Relaxed structures from a DFT study of P on Cu's site at the 1/2⟨110⟩ 60° dislocation in Cu (Fm-3m)

They can include metastable forms and reference structures, such as a clean host or a free molecule. Learned potentials proposed many of the starting structures, and made any amorphous part.

The defect in the dipole's cell (Cu629P), relaxed in PBEsol with the first 426 atoms held:
630
Lattice="38.3183 0 -0.6299 1.134 24.7042 0.6525 0 0 7.559" pbc="T T T"
Cu 18.339 0.992 -0.262
Cu 37.302 9.267 -0.253
Cu 22.832 0.849 -0.23
Cu 27.319 0.823 -0.156
Cu 19.851 2.97 -0.183
Cu 34.447 11.239 -0.177
Cu 31.819 0.883 -0.057
Cu 24.316 2.868 -0.147
Cu 28.772 2.868 -0.083
Cu 25.798 4.902 -0.086
Cu 21.376 4.965 -0.121
Cu 16.905 5.121 -0.135
Cu 22.924 6.986 -0.073
Cu 27.272 6.958 -0.053
Cu 31.613 7.018 -0.056
Cu 18.603 7.118 -0.092
Cu 35.933 7.139 -0.117
Cu 33.022 9.123 -0.106
Cu 30.176 11.139 -0.064
Cu 31.607 13.244 -0.091
Cu 33.232 2.956 -0.027
Cu 37.722 3.107 0.033
Cu 30.205 4.933 -0.049
Cu 34.618 5.036 -0.019
Cu 24.434 9.028 -0.037
Cu 28.729 9.04 -0.048
Cu 20.152 9.137 -0.045
Cu 25.911 11.092 -0.016
Cu 21.645 11.161 -0.004
Cu 23.115 13.19 0.03
Cu 27.36 13.18 -0.005
Cu 28.777 15.287 0.007
Cu 30.151 17.4 0.036
Cu 24.568 15.238 0.063
Cu 20.353 15.375 0.083
Cu 25.974 17.339 0.115
Cu 21.868 17.389 0.132
Cu 24.024 19.441 0.17
Cu 28.649 19.459 0.201
Cu 1.882 7.311 0.271
Cu 25.514 21.459 0.269
Cu 22.476 23.546 0.329
Cu 30.078 21.494 0.379
Cu 26.986 23.493 0.387
Cu 31.522 23.528 0.525
Cu 0.779 5.183 0.729
Cu 3.948 3.23 0.837
Cu 20.588 0.906 1.011
Cu 16.083 1.089 0.986
Cu 11.574 1.232 0.953
Cu 8.514 3.272 1.002
Cu 5.376 5.264 1.049
Cu 25.073 0.823 1.06
Cu 22.087 2.905 1.091
Cu 26.544 2.857 1.143
Cu 17.604 3.058 1.067
Cu 13.071 3.241 1.051
Cu 19.151 5.034 1.129
Cu 14.624 5.216 1.125
Cu 9.965 5.306 1.124
Cu 38.073 7.225 1.056
Cu 35.164 9.186 1.094
Cu 33.741 13.292 1.095
Cu 29.57 0.842 1.157
Cu 34.068 0.947 1.237
Cu 31.001 2.902 1.207
Cu 23.59 4.921 1.154
Cu 28.002 4.907 1.194
Cu 32.408 4.977 1.225
Cu 20.756 7.04 1.176
Cu 25.098 6.959 1.198
Cu 29.444 6.98 1.209
Cu 33.777 7.071 1.185
Cu 16.478 7.215 1.163
Cu 8.213 7.37 1.197
Cu 12.332 7.409 1.169
Cu 26.582 9.021 1.222
Cu 22.288 9.067 1.22
Cu 30.876 9.075 1.191
Cu 18.027 9.23 1.212
Cu 13.807 9.441 1.219
Cu 28.043 11.108 1.226
Cu 32.311 11.181 1.15
Cu 29.481 13.21 1.22
Cu 30.89 15.311 1.211
Cu 32.265 17.403 1.168
Cu 35.471 3.026 1.258
Cu 36.843 5.107 1.274
Cu 23.778 11.107 1.253
Cu 19.519 11.247 1.256
Cu 15.279 11.455 1.26
Cu 25.239 13.164 1.277
Cu 20.992 13.262 1.296
Cu 16.753 13.47 1.3
Cu 22.46 15.28 1.336
Cu 26.672 15.254 1.301
Cu 18.243 15.485 1.344
Cu 4.005 7.338 1.35
Cu 23.921 17.324 1.386
Cu 28.05 17.378 1.352
Cu 19.789 17.499 1.393
Cu 15.524 17.684 1.382
Cu 26.353 19.438 1.435
Cu 21.692 19.502 1.432
Cu 17.148 19.687 1.429
Cu 30.935 19.482 1.532
Cu 23.237 21.484 1.509
Cu 18.7 21.659 1.49
Cu 14.21 21.822 1.469
Cu 15.713 23.815 1.548
Cu 27.796 21.473 1.567
Cu 24.729 23.501 1.611
Cu 20.22 23.628 1.573
Cu 32.362 21.517 1.75
Cu 29.252 23.505 1.707
Cu 33.785 23.576 1.852
Cu 1.669 3.186 1.986
Cu 13.827 1.177 2.232
Cu 6.231 3.251 2.2
Cu 3.078 5.236 2.17
Cu 22.832 0.849 2.29
Cu 18.339 0.992 2.257
Cu 19.851 2.97 2.336
Cu 15.343 3.156 2.32
Cu 10.794 3.279 2.294
Cu 37.302 9.267 2.267
Cu 34.447 11.239 2.343
Cu 27.319 0.823 2.363
Cu 24.316 2.868 2.373
Cu 28.772 2.868 2.437
Cu 25.798 4.902 2.434
Cu 21.376 4.965 2.399
Cu 16.905 5.121 2.384
Cu 7.662 5.286 2.365
Cu 12.299 5.29 2.387
Cu 22.924 6.986 2.447
Cu 18.603 7.118 2.427
Cu 35.933 7.139 2.403
Cu 14.389 7.326 2.424
Cu 10.282 7.41 2.438
Cu 33.022 9.123 2.414
Cu 31.607 13.244 2.429
Cu 33.018 15.344 2.383
Cu 31.819 0.883 2.463
Cu 33.232 2.956 2.492
Cu 30.205 4.933 2.47
Cu 34.618 5.036 2.501
Cu 27.272 6.958 2.466
Cu 31.613 7.018 2.463
Cu 6.117 7.343 2.503
Cu 24.434 9.028 2.483
Cu 28.729 9.04 2.472
Cu 20.152 9.137 2.475
Cu 15.915 9.339 2.473
Cu 11.7 9.499 2.49
Cu 25.911 11.092 2.504
Cu 30.176 11.139 2.456
Cu 21.645 11.161 2.515
Cu 17.398 11.351 2.517
Cu 13.156 11.537 2.525
Cu 23.115 13.19 2.549
Cu 27.36 13.18 2.514
Cu 28.777 15.287 2.526
Cu 37.722 3.107 2.552
Cu 18.872 13.364 2.558
Cu 14.627 13.561 2.56
Cu 24.568 15.238 2.583
Cu 20.353 15.375 2.603
Cu 16.121 15.583 2.602
Cu 25.974 17.339 2.635
Cu 30.151 17.4 2.555
Cu 21.868 17.389 2.652
Cu 17.672 17.601 2.65
Cu 24.025 19.441 2.689
Cu 28.649 19.459 2.72
Cu 19.401 19.596 2.692
Cu 14.919 19.76 2.68
Cu 16.449 21.751 2.742
Cu 1.882 7.311 2.79
Cu 25.514 21.459 2.788
Cu 20.964 21.561 2.758
Cu 22.476 23.546 2.849
Cu 17.964 23.725 2.821
Cu 13.468 23.881 2.791
Cu 30.078 21.494 2.898
Cu 26.986 23.493 2.907
Cu 31.522 23.528 3.045
Cu 0.779 5.183 3.249
Cu 3.948 3.23 3.357
Cu 20.588 0.906 3.531
Cu 16.083 1.089 3.505
Cu 11.574 1.232 3.472
Cu 8.514 3.272 3.521
Cu 25.073 0.823 3.579
Cu 22.087 2.905 3.61
Cu 17.604 3.058 3.587
Cu 13.071 3.241 3.571
Cu 19.151 5.034 3.649
Cu 14.624 5.216 3.644
Cu 5.376 5.264 3.569
Cu 9.965 5.306 3.644
Cu 38.073 7.225 3.576
Cu 35.164 9.186 3.614
Cu 33.741 13.292 3.615
Cu 29.57 0.842 3.676
Cu 26.544 2.857 3.662
Cu 31.001 2.902 3.727
Cu 23.59 4.921 3.674
Cu 28.002 4.907 3.713
Cu 32.408 4.977 3.744
Cu 20.756 7.04 3.696
Cu 25.098 6.959 3.718
Cu 29.444 6.98 3.729
Cu 33.777 7.071 3.705
Cu 16.478 7.215 3.683
Cu 8.213 7.37 3.717
Cu 12.332 7.409 3.689
Cu 26.582 9.021 3.741
Cu 22.288 9.067 3.739
Cu 30.876 9.075 3.711
Cu 18.027 9.23 3.732
Cu 13.807 9.441 3.739
Cu 28.043 11.108 3.746
Cu 32.311 11.181 3.669
Cu 29.481 13.21 3.74
Cu 30.89 15.311 3.731
Cu 32.265 17.403 3.688
Cu 34.068 0.947 3.757
Cu 35.471 3.026 3.777
Cu 36.843 5.107 3.793
Cu 23.778 11.107 3.772
Cu 19.519 11.247 3.776
Cu 15.279 11.455 3.779
Cu 25.239 13.164 3.796
Cu 20.992 13.262 3.816
Cu 16.753 13.47 3.819
Cu 26.672 15.254 3.821
Cu 4.005 7.338 3.87
Cu 22.46 15.28 3.855
Cu 18.243 15.485 3.864
Cu 23.921 17.324 3.905
Cu 28.05 17.378 3.872
Cu 19.789 17.499 3.913
Cu 15.524 17.684 3.902
Cu 17.148 19.687 3.948
Cu 26.353 19.438 3.955
Cu 21.692 19.502 3.951
Cu 23.237 21.484 4.028
Cu 18.7 21.659 4.01
Cu 14.21 21.822 3.989
Cu 30.935 19.482 4.052
Cu 27.796 21.473 4.087
Cu 24.729 23.501 4.13
Cu 20.22 23.628 4.093
Cu 15.713 23.815 4.068
Cu 29.252 23.505 4.226
Cu 32.362 21.517 4.27
Cu 33.785 23.576 4.372
Cu 1.669 3.186 4.505
Cu 6.231 3.251 4.719
Cu 3.078 5.236 4.69
Cu 22.832 0.849 4.81
Cu 18.339 0.992 4.777
Cu 13.827 1.177 4.751
Cu 15.343 3.156 4.84
Cu 10.794 3.279 4.814
Cu 37.302 9.267 4.786
Cu 27.319 0.823 4.883
Cu 24.316 2.868 4.892
Cu 19.851 2.97 4.856
Cu 21.376 4.965 4.919
Cu 16.905 5.121 4.904
Cu 7.662 5.286 4.885
Cu 12.299 5.29 4.907
Cu 18.603 7.118 4.947
Cu 35.933 7.139 4.922
Cu 14.389 7.326 4.943
Cu 33.022 9.123 4.934
Cu 34.447 11.239 4.862
Cu 31.607 13.244 4.948
Cu 33.018 15.344 4.902
Cu 31.819 0.883 4.982
Cu 28.772 2.868 4.956
Cu 33.232 2.956 5.012
Cu 25.798 4.902 4.953
Cu 30.205 4.933 4.99
Cu 34.618 5.036 5.02
Cu 22.924 6.986 4.966
Cu 27.272 6.958 4.986
Cu 31.613 7.018 4.983
Cu 6.117 7.343 5.022
Cu 10.282 7.41 4.958
Cu 24.434 9.028 5.003
Cu 28.729 9.04 4.992
Cu 20.152 9.137 4.994
Cu 15.915 9.339 4.992
Cu 11.7 9.499 5.01
Cu 25.911 11.092 5.023
Cu 30.176 11.139 4.975
Cu 21.645 11.161 5.035
Cu 17.398 11.351 5.037
Cu 13.156 11.537 5.045
Cu 27.36 13.18 5.034
Cu 28.777 15.287 5.046
Cu 37.722 3.107 5.072
Cu 23.115 13.19 5.069
Cu 18.872 13.364 5.078
Cu 14.627 13.561 5.08
Cu 24.568 15.238 5.102
Cu 20.353 15.375 5.122
Cu 16.121 15.583 5.122
Cu 30.151 17.4 5.075
Cu 25.974 17.339 5.155
Cu 21.868 17.389 5.172
Cu 17.672 17.601 5.17
Cu 24.024 19.441 5.209
Cu 28.649 19.459 5.24
Cu 19.401 19.596 5.211
Cu 14.919 19.76 5.199
Cu 1.882 7.311 5.31
Cu 25.514 21.459 5.308
Cu 20.964 21.561 5.278
Cu 16.449 21.751 5.262
Cu 17.964 23.725 5.341
Cu 13.468 23.881 5.311
Cu 30.078 21.494 5.418
Cu 22.476 23.546 5.368
Cu 26.986 23.493 5.427
Cu 31.522 23.528 5.564
Cu 0.779 5.183 5.768
Cu 3.948 3.23 5.877
Cu 16.083 1.089 6.025
Cu 11.574 1.232 5.992
Cu 8.514 3.272 6.041
Cu 25.073 0.823 6.099
Cu 20.588 0.906 6.05
Cu 22.087 2.905 6.13
Cu 17.604 3.058 6.107
Cu 13.071 3.241 6.09
Cu 5.376 5.264 6.088
Cu 38.073 7.225 6.096
Cu 35.164 9.186 6.133
Cu 33.741 13.292 6.134
Cu 29.57 0.842 6.196
Cu 26.544 2.857 6.182
Cu 31.001 2.902 6.247
Cu 23.59 4.921 6.194
Cu 28.002 4.907 6.233
Cu 19.151 5.034 6.168
Cu 14.624 5.216 6.164
Cu 9.965 5.306 6.164
Cu 20.756 7.04 6.215
Cu 25.098 6.959 6.237
Cu 29.444 6.98 6.249
Cu 33.777 7.071 6.224
Cu 16.478 7.215 6.202
Cu 8.213 7.37 6.236
Cu 12.332 7.409 6.209
Cu 30.876 9.075 6.231
Cu 32.311 11.181 6.189
Cu 32.265 17.403 6.207
Cu 34.068 0.947 6.277
Cu 35.471 3.026 6.297
Cu 32.408 4.977 6.264
Cu 36.843 5.107 6.313
Cu 26.582 9.021 6.261
Cu 22.288 9.067 6.259
Cu 18.027 9.23 6.251
Cu 13.807 9.441 6.258
Cu 23.778 11.107 6.292
Cu 28.043 11.108 6.265
Cu 19.519 11.247 6.296
Cu 15.279 11.455 6.299
Cu 25.239 13.164 6.316
Cu 29.481 13.21 6.259
Cu 20.992 13.262 6.335
Cu 16.753 13.47 6.339
Cu 26.672 15.254 6.34
Cu 30.89 15.311 6.251
Cu 4.005 7.338 6.389
Cu 22.46 15.28 6.375
Cu 18.243 15.485 6.384
Cu 23.921 17.324 6.425
Cu 28.05 17.378 6.392
Cu 19.789 17.499 6.433
Cu 15.524 17.684 6.422
Cu 26.353 19.438 6.475
Cu 21.692 19.502 6.471
Cu 17.148 19.687 6.468
Cu 23.237 21.484 6.548
Cu 18.7 21.659 6.53
Cu 14.21 21.822 6.509
Cu 30.935 19.482 6.572
Cu 27.796 21.473 6.606
Cu 24.729 23.501 6.65
Cu 20.22 23.628 6.614
Cu 15.713 23.815 6.588
Cu 29.252 23.505 6.746
Cu 32.362 21.517 6.789
Cu 33.785 23.576 6.892
Cu 1.669 3.186 7.025
Cu 6.231 3.251 7.239
Cu 3.078 5.236 7.209
Cu 13.827 1.177 7.271
Cu 10.794 3.279 7.334
Cu 15.343 3.156 7.359
Cu 7.662 5.286 7.405
Cu 12.299 5.29 7.426
Cu 33.018 15.344 7.422
Cu 6.117 7.343 7.542
Cu 14.389 7.326 7.463
Cu 10.282 7.41 7.478
Cu 15.915 9.339 7.512
Cu 11.7 9.499 7.53
Cu 17.398 11.351 7.556
Cu 13.156 11.537 7.565
Cu 18.872 13.364 7.599
Cu 14.627 13.561 7.599
Cu 16.121 15.583 7.641
Cu 17.672 17.601 7.689
Cu 19.401 19.596 7.732
Cu 14.919 19.76 7.72
Cu 20.964 21.561 7.798
Cu 16.449 21.751 7.781
Cu 13.468 23.881 7.83
Cu 17.964 23.725 7.86
Cu 36.322 1.027 0.006
Cu 33.238 19.514 0.434
Cu 34.638 21.571 0.589
Cu 36.044 23.65 0.635
Cu 2.518 1.18 0.719
Cu 37.766 19.652 0.659
Cu 39.143 21.737 0.672
Cu 36.52 17.536 0.844
Cu 7.053 1.238 0.867
Cu 38.01 13.446 0.907
Cu 36.582 11.314 0.997
Cu 35.154 15.407 1.004
Cu 9.595 9.493 1.249
Cu 5.381 9.433 1.329
Cu 6.79 11.538 1.327
Cu 11.031 11.574 1.276
Cu 8.232 13.632 1.322
Cu 12.496 13.624 1.303
Cu 9.7 15.719 1.332
Cu 13.987 15.659 1.338
Cu 3.882 19.779 1.331
Cu 2.234 23.81 1.327
Cu 2.533 11.461 1.442
Cu 3.964 13.571 1.393
Cu 1.111 15.572 1.445
Cu 5.395 15.682 1.361
Cu 2.515 17.683 1.368
Cu 6.832 17.767 1.35
Cu 11.185 17.778 1.361
Cu 8.285 19.836 1.369
Cu 12.704 19.811 1.406
Cu 5.295 21.849 1.357
Cu 9.752 21.882 1.422
Cu 6.731 23.905 1.413
Cu 1.119 9.351 1.524
Cu 11.227 23.913 1.506
Cu 0.26 1.109 1.93
Cu 35.526 19.574 1.854
Cu 36.898 21.653 1.903
Cu 38.299 23.735 1.926
Cu 38.665 17.618 2.029
Cu 4.785 1.22 2.051
Cu 9.317 1.247 2.181
Cu 38.717 11.397 2.162
Cu 37.287 15.492 2.156
Cu 34.39 17.446 2.242
Cu 35.875 13.362 2.261
Cu 36.321 1.027 2.526
Cu 7.491 9.46 2.54
Cu 4.665 11.502 2.632
Cu 8.911 11.564 2.555
Cu 6.098 13.611 2.61
Cu 10.362 13.648 2.569
Cu 7.566 15.69 2.599
Cu 11.844 15.706 2.594
P 4.669 17.736 2.611
Cu 13.359 17.744 2.632
Cu 9.009 17.783 2.611
Cu 1.653 19.732 2.577
Cu 6.082 19.813 2.609
Cu 10.496 19.837 2.647
Cu 3.064 21.799 2.589
Cu 7.52 21.872 2.646
Cu 4.482 23.873 2.624
Cu 3.256 9.404 2.668
Cu 1.828 13.518 2.715
Cu 3.25 15.624 2.651
Cu 11.981 21.866 2.71
Cu 8.979 23.916 2.724
Cu 33.238 19.514 2.954
Cu 34.638 21.571 3.109
Cu 2.518 1.18 3.239
Cu 37.766 19.651 3.182
Cu 39.143 21.737 3.196
Cu 36.043 23.65 3.155
Cu 7.054 1.239 3.386
Cu 38.01 13.445 3.426
Cu 36.519 17.536 3.363
Cu 36.582 11.314 3.516
Cu 35.154 15.407 3.523
Cu 5.38 9.433 3.848
Cu 9.595 9.493 3.769
Cu 6.79 11.538 3.846
Cu 11.032 11.574 3.796
Cu 8.232 13.632 3.846
Cu 12.496 13.624 3.822
Cu 2.234 23.811 3.846
Cu 3.964 13.57 3.911
Cu 5.397 15.677 3.876
Cu 9.7 15.719 3.855
Cu 13.987 15.659 3.858
Cu 2.508 17.68 3.882
Cu 6.832 17.766 3.864
Cu 11.185 17.778 3.881
Cu 3.882 19.771 3.851
Cu 8.286 19.835 3.886
Cu 12.703 19.811 3.926
Cu 5.294 21.847 3.875
Cu 9.753 21.881 3.941
Cu 6.732 23.905 3.931
Cu 1.12 9.351 4.043
Cu 2.534 11.461 3.961
Cu 1.111 15.57 3.963
Cu 11.226 23.913 4.025
Cu 0.26 1.109 4.45
Cu 35.526 19.575 4.375
Cu 36.898 21.653 4.423
Cu 38.299 23.735 4.447
Cu 38.668 17.619 4.546
Cu 4.784 1.219 4.571
Cu 9.318 1.249 4.7
Cu 38.715 11.394 4.682
Cu 37.288 15.494 4.673
Cu 35.876 13.363 4.781
Cu 34.392 17.446 4.763
Cu 36.321 1.028 5.046
Cu 7.49 9.461 5.06
Cu 8.911 11.565 5.076
Cu 6.097 13.615 5.129
Cu 10.362 13.648 5.09
Cu 7.546 15.706 5.116
Cu 11.844 15.706 5.114
Cu 4.669 17.732 5.13
Cu 9.005 17.783 5.129
Cu 1.675 19.718 5.094
Cu 6.097 19.83 5.143
Cu 3.066 21.795 5.107
Cu 4.48 23.871 5.142
Cu 3.256 9.406 5.188
Cu 4.666 11.503 5.15
Cu 1.825 13.512 5.236
Cu 3.245 15.614 5.18
Cu 13.358 17.744 5.152
Cu 10.495 19.836 5.165
Cu 7.529 21.881 5.168
Cu 11.98 21.865 5.229
Cu 8.984 23.921 5.243
Cu 33.237 19.514 5.474
Cu 34.637 21.571 5.628
Cu 37.775 19.651 5.7
Cu 39.148 21.731 5.713
Cu 36.043 23.65 5.674
Cu 2.518 1.178 5.758
Cu 7.054 1.239 5.905
Cu 38.009 13.445 5.946
Cu 36.525 17.537 5.884
Cu 36.582 11.314 6.036
Cu 35.155 15.408 6.043
Cu 9.596 9.492 6.289
Cu 11.032 11.575 6.316
Cu 12.496 13.624 6.342
Cu 5.38 9.435 6.368
Cu 6.789 11.542 6.366
Cu 3.966 13.56 6.431
Cu 8.229 13.64 6.364
Cu 5.398 15.678 6.398
Cu 9.693 15.72 6.373
Cu 13.988 15.659 6.377
Cu 2.506 17.681 6.402
Cu 6.837 17.769 6.387
Cu 11.181 17.778 6.4
Cu 3.884 19.774 6.372
Cu 8.297 19.838 6.407
Cu 12.702 19.811 6.445
Cu 5.293 21.857 6.395
Cu 2.234 23.807 6.366
Cu 2.533 11.459 6.481
Cu 1.101 15.57 6.484
Cu 9.754 21.883 6.461
Cu 6.732 23.906 6.451
Cu 11.227 23.913 6.545
Cu 1.119 9.351 6.564
Cu 35.525 19.574 6.892
Cu 36.898 21.653 6.941
Cu 0.26 1.108 6.969
Cu 38.299 23.735 6.964
Cu 4.784 1.219 7.09
Cu 38.671 17.62 7.072
Cu 9.318 1.248 7.22
Cu 38.715 11.395 7.201
Cu 37.289 15.494 7.197
Cu 35.876 13.363 7.3
Cu 34.391 17.446 7.281
Cu 7.49 9.461 7.579
Cu 8.911 11.564 7.593
Cu 10.363 13.648 7.608
Cu 7.545 15.707 7.644
Cu 11.844 15.706 7.631
Cu 4.669 17.736 7.645
Cu 1.675 19.719 7.621
Cu 6.097 19.832 7.637
Cu 3.065 21.797 7.63
Cu 3.256 9.405 7.708
Cu 4.666 11.503 7.674
Cu 6.097 13.615 7.653
Cu 3.244 15.614 7.675
Cu 13.358 17.744 7.671
Cu 9.005 17.784 7.654
Cu 10.494 19.836 7.689
Cu 7.528 21.881 7.686
Cu 11.98 21.866 7.749
Cu 4.481 23.871 7.665
Cu 1.825 13.514 7.753
Cu 8.983 23.921 7.764

The defect in the perfect supercell (Cu242P), relaxed in PBEsol with the first 39 atoms held:
243
Lattice="19.6389 0 1.2598 10.9105 18.5157 1.2598 0 0 7.559" pbc="T T T"
Cu 6.546 6.172 1.26
Cu 8.001 8.229 1.26
Cu 7.274 4.115 2.52
Cu 8.728 6.172 2.52
Cu 5.819 8.229 2.52
Cu 10.183 8.229 2.52
Cu 16.002 10.287 2.52
Cu 20.366 10.287 2.52
Cu 17.457 12.344 2.52
Cu 18.912 14.401 2.52
Cu 6.546 6.172 3.78
Cu 8.001 8.229 3.78
Cu 18.184 10.287 3.78
Cu 22.548 10.287 3.78
Cu 19.639 12.344 3.78
Cu 7.274 4.115 5.039
Cu 8.728 6.172 5.039
Cu 5.819 8.229 5.039
Cu 10.183 8.229 5.039
Cu 16.002 10.287 5.039
Cu 20.366 10.287 5.039
Cu 17.457 12.344 5.039
Cu 18.912 14.401 5.039
Cu 6.546 6.172 6.299
Cu 8.001 8.229 6.299
Cu 18.184 10.287 6.299
Cu 22.548 10.287 6.299
Cu 19.639 12.344 6.299
Cu 7.274 4.115 7.559
Cu 8.728 6.172 7.559
Cu 5.819 8.229 7.559
Cu 10.183 8.229 7.559
Cu 16.002 10.287 7.559
Cu 20.366 10.287 7.559
Cu 17.457 12.344 7.559
Cu 18.912 14.401 7.559
Cu 18.184 10.287 8.819
Cu 22.548 10.287 8.819
Cu 19.639 12.344 8.819
Cu 2.178 -0.001 1.258
Cu 6.545 0 1.26
Cu 10.91 -0.001 1.261
Cu 3.639 2.055 1.258
Cu 7.999 2.057 1.261
Cu 12.358 2.056 1.262
Cu 16.73 2.051 1.257
Cu 5.093 4.113 1.26
Cu 9.454 4.114 1.26
Cu 13.817 4.117 1.261
Cu 10.91 6.172 1.26
Cu 15.276 6.17 1.259
Cu 12.365 8.229 1.259
Cu 9.456 10.286 1.26
Cu 13.82 10.286 1.259
Cu 10.909 12.345 1.259
Cu 12.369 14.398 1.262
Cu 4.361 -0.001 2.52
Cu 8.728 0 2.52
Cu 13.097 0.001 2.518
Cu 17.456 0 2.523
Cu 1.464 2.057 2.518
Cu 5.818 2.056 2.52
Cu 10.18 2.056 2.521
Cu 14.548 2.056 2.516
Cu 18.921 2.072 2.531
Cu 2.912 4.114 2.519
Cu 11.636 4.113 2.52
Cu 16.002 4.109 2.516
Cu 20.369 4.118 2.52
Cu 4.365 6.171 2.52
Cu 13.092 6.173 2.52
Cu 17.456 6.174 2.518
Cu 21.822 6.173 2.519
Cu 14.548 8.227 2.518
Cu 18.911 8.231 2.52
Cu 23.277 8.23 2.52
Cu 7.274 10.285 2.52
Cu 11.637 10.288 2.519
Cu 24.731 10.288 2.519
Cu 8.729 12.342 2.518
Cu 13.093 12.343 2.52
Cu 21.821 12.345 2.52
Cu 26.186 12.344 2.519
Cu 10.183 14.406 2.519
Cu 14.549 14.403 2.52
Cu 23.275 14.402 2.52
Cu 27.641 14.402 2.521
Cu 11.639 16.46 2.516
Cu 16.005 16.46 2.521
Cu 20.365 16.46 2.519
Cu 24.731 16.459 2.52
Cu 29.092 16.465 2.52
Cu 26.19 18.513 2.52
Cu 2.178 -0.001 3.781
Cu 6.546 0 3.779
Cu 10.914 0.001 3.779
Cu 15.277 -0.001 3.781
Cu 19.637 0 3.778
Cu 3.639 2.056 3.781
Cu 7.999 2.056 3.779
Cu 12.366 2.056 3.779
Cu 16.73 2.055 3.777
Cu 5.092 4.114 3.779
Cu 9.455 4.113 3.78
Cu 13.82 4.111 3.779
Cu 18.182 4.123 3.778
Cu 10.911 6.171 3.779
Cu 15.276 6.169 3.78
Cu 19.638 6.174 3.779
Cu 12.364 8.231 3.78
Cu 16.729 8.229 3.78
Cu 21.093 8.229 3.779
Cu 9.457 10.287 3.78
Cu 13.821 10.285 3.779
Cu 10.91 12.347 3.779
Cu 15.275 12.345 3.78
Cu 24.002 12.343 3.78
Cu 12.366 14.404 3.78
Cu 16.73 14.403 3.78
Cu 21.093 14.402 3.78
Cu 25.455 14.396 3.782
Cu 26.901 16.442 3.795
Cu 13.82 16.46 3.78
Cu 18.186 16.46 3.78
Cu 22.547 16.46 3.778
Cu 4.365 0.001 5.039
Cu 8.73 0 5.039
Cu 13.096 0.001 5.042
Cu 17.458 0 5.037
Cu 1.454 2.056 5.039
Cu 5.821 2.056 5.04
Cu 10.181 2.056 5.038
Cu 14.547 2.055 5.043
Cu 18.923 2.073 5.024
Cu 2.91 4.113 5.039
Cu 11.636 4.113 5.039
Cu 16.003 4.11 5.04
Cu 20.369 4.119 5.037
Cu 4.364 6.171 5.04
Cu 13.092 6.173 5.04
Cu 17.457 6.174 5.04
Cu 21.822 6.173 5.039
Cu 14.548 8.228 5.04
Cu 18.911 8.23 5.039
Cu 23.277 8.23 5.04
Cu 7.274 10.285 5.039
Cu 11.637 10.288 5.041
Cu 24.731 10.287 5.04
Cu 8.73 12.342 5.041
Cu 13.093 12.343 5.039
Cu 21.82 12.345 5.04
Cu 26.186 12.342 5.04
Cu 10.183 14.406 5.043
Cu 14.549 14.403 5.039
Cu 23.274 14.402 5.04
Cu 27.642 14.392 5.041
Cu 11.638 16.459 5.043
Cu 16.006 16.46 5.038
Cu 20.367 16.46 5.039
Cu 24.722 16.458 5.041
Cu 29.094 16.46 5.042
Cu 2.182 0 6.298
Cu 6.547 0 6.299
Cu 10.911 -0.002 6.3
Cu 19.634 0.001 6.298
Cu 3.64 2.057 6.299
Cu 8.001 2.057 6.299
Cu 12.358 2.056 6.298
Cu 16.732 2.052 6.299
Cu 5.094 4.114 6.299
Cu 9.455 4.114 6.299
Cu 13.817 4.117 6.297
Cu 18.183 4.114 6.298
Cu 10.91 6.172 6.299
Cu 15.276 6.17 6.3
Cu 19.638 6.172 6.299
Cu 12.365 8.23 6.3
Cu 16.73 8.23 6.299
Cu 21.093 8.228 6.3
Cu 9.457 10.286 6.299
Cu 13.82 10.287 6.3
Cu 10.909 12.346 6.3
Cu 15.275 12.344 6.299
Cu 24.002 12.343 6.3
Cu 12.368 14.398 6.298
Cu 16.731 14.402 6.299
Cu 21.093 14.403 6.299
Cu 25.455 14.398 6.299
Cu 26.903 16.443 6.288
Cu 13.827 16.459 6.297
Cu 18.186 16.459 6.298
Cu 22.546 16.461 6.301
Cu 4.364 0.002 7.559
Cu 8.728 0 7.559
Cu 13.092 0 7.56
P 17.456 -0.001 7.559
Cu 1.454 2.054 7.557
Cu 5.821 2.057 7.559
Cu 10.179 2.056 7.559
Cu 14.527 2.068 7.559
Cu 18.91 2.056 7.556
Cu 2.911 4.111 7.558
Cu 11.637 4.114 7.559
Cu 16.001 4.11 7.558
Cu 20.363 4.11 7.558
Cu 4.364 6.17 7.559
Cu 13.093 6.173 7.559
Cu 17.456 6.173 7.559
Cu 21.819 6.168 7.559
Cu 14.548 8.228 7.559
Cu 18.911 8.23 7.559
Cu 23.275 8.227 7.559
Cu 7.274 10.285 7.559
Cu 11.637 10.287 7.56
Cu 24.73 10.286 7.56
Cu 8.729 12.342 7.559
Cu 13.092 12.343 7.559
Cu 21.821 12.346 7.559
Cu 26.186 12.343 7.559
Cu 10.184 14.405 7.56
Cu 14.549 14.402 7.559
Cu 23.274 14.404 7.56
Cu 27.641 14.402 7.561
Cu 11.658 16.448 7.559
Cu 16.006 16.46 7.559
Cu 20.365 16.459 7.559
Cu 24.731 16.461 7.561
Cu 29.094 16.463 7.562
Cu 26.188 18.514 7.562
Cu 19.636 0.001 8.815
Cu 18.183 4.113 8.817
Cu 19.638 6.173 8.819
Cu 16.729 8.23 8.819
Cu 21.094 8.229 8.819
Cu 15.275 12.344 8.819
Cu 24.005 12.347 8.819
Cu 16.731 14.402 8.819
Cu 21.092 14.402 8.819
Cu 25.461 14.405 8.82
Cu 13.827 16.46 8.82
Cu 18.184 16.459 8.819
Cu 22.545 16.459 8.819
Cu 26.913 16.459 8.821
